Relaxed structures: ZnTe/MgSe0.4375Te0.5625 on GaSb(001)

Each layer is strained to the substrate's lattice, and an alloy is one quasirandom cell.

A superlattice of the two layers (Mg24Se9Te39Zn24), relaxed in r2SCAN:
96
Lattice="8.6394 0 0 0 8.6394 0 0 0 37.2987" pbc="T T T"
Zn 0.024 4.238 0.716
Zn 4.326 0.018 0.796
Zn 0.001 0.078 0.757
Zn 4.297 4.302 0.772
Te 6.494 4.302 2.242
Te 2.153 0.02 2.285
Te 6.493 0.018 2.283
Te 2.146 4.299 2.28
Zn 2.161 2.159 3.821
Zn 6.48 2.17 3.8
Zn 2.149 6.48 3.769
Zn 6.491 6.471 3.761
Te 4.325 2.163 5.316
Te 8.635 2.162 5.318
Te 4.323 6.477 5.273
Te 8.638 6.477 5.296
Zn 4.322 4.334 6.814
Zn 8.638 4.328 6.819
Zn 4.324 8.625 6.811
Zn 8.636 8.63 6.817
Te 2.161 4.324 8.325
Te 6.478 4.324 8.328
Te 2.161 8.635 8.325
Te 6.478 8.635 8.329
Zn 2.16 2.161 9.837
Zn 6.479 2.16 9.837
Zn 2.16 6.478 9.843
Zn 6.478 6.479 9.844
Te 4.32 2.161 11.351
Te 8.638 2.161 11.354
Te 4.32 6.475 11.353
Te 8.638 6.475 11.351
Zn 4.328 4.318 12.87
Zn 8.629 4.322 12.872
Zn 0.001 8.632 12.862
Zn 4.316 8.637 12.86
Te 2.161 4.327 14.374
Te 6.477 4.323 14.404
Te 2.16 8.632 14.369
Te 6.476 8.633 14.366
Zn 6.479 2.139 15.89
Zn 2.159 2.16 15.867
Zn 2.165 6.479 15.899
Zn 6.47 6.498 15.913
Te 0.009 2.129 17.391
Te 4.309 2.127 17.394
Te 0.006 6.511 17.408
Te 4.31 6.513 17.438
Mg 8.622 4.316 19.048
Mg 4.335 4.299 19.07
Mg 0.101 0.005 19.16
Mg 4.215 0.024 19.187
Se 2.144 0.026 20.726
Te 2.148 4.29 20.724
Te 6.492 0.034 20.764
Te 6.491 4.291 20.779
Mg 2.154 6.589 22.237
Mg 2.062 2.047 22.334
Mg 6.475 6.488 22.424
Mg 6.592 2.156 22.527
Se 0.075 2.145 23.976
Te 4.259 2.149 24.004
Te 0.062 6.488 24.02
Te 4.249 6.489 24.025
Mg 0.125 0.131 25.567
Mg 0.132 4.183 25.553
Mg 4.195 0.008 25.719
Mg 4.19 4.311 25.705
Se 2.108 0.043 27.197
Te 6.527 0.039 27.172
Se 2.108 4.278 27.199
Te 6.527 4.274 27.185
Mg 2.033 6.483 28.559
Mg 2.146 2.158 28.687
Mg 6.605 6.491 28.807
Mg 6.486 2.138 28.928
Se 0.074 2.135 30.227
Se 4.244 2.13 30.208
Se 0.082 6.506 30.234
Te 4.243 6.511 30.229
Mg 0.049 4.317 31.598
Mg 0.137 0.006 31.7
Mg 4.28 4.19 31.719
Mg 4.179 0.135 31.831
Te 6.52 0.054 33.296
Te 6.523 4.271 33.299
Se 2.112 0.052 33.356
Te 2.12 4.27 33.391
Mg 2.157 6.603 34.847
Mg 6.479 6.484 34.918
Mg 2.008 2.037 35.008
Mg 6.635 2.16 35.076
Se 0.022 2.138 36.641
Te 4.304 2.146 36.557
Te 0.02 6.497 36.589
Te 4.298 6.494 36.585
